Relaxed point defects in CmNiSi3 (I4mm)

Each is one defect in a periodic cell, named by the atoms that it adds and removes. Nearby atoms may have rearranged, and its site needn't be the most stable one. Unless it was free, the lattice is the bulk crystal's, which may come from another functional.

One interstitial H atom (Cm2HNi2Si6, net moment 13.9 μB), relaxed in r2SCAN with the lattice free:
11
Lattice="2.0391 -2.0358 -4.6564 -2.0587 2.227 -4.7474 4.094 4.2596 -0.0741" pbc="T T T"
Si 2.053 2.178 -8.675
Si 2.039 3.966 -7.071
Ni -0.029 0.189 -6.201
Cm 6.076 2.234 -4.79
Cm 2.121 2.156 -4.677
Si -0.025 0.226 -3.932
H 4.096 2.763 -3.751
Si -0.016 2.222 -2.499
Si 2.065 4.321 -2.528
Si 2.021 0.039 -2.447
Ni 2.05 2.183 -1.523
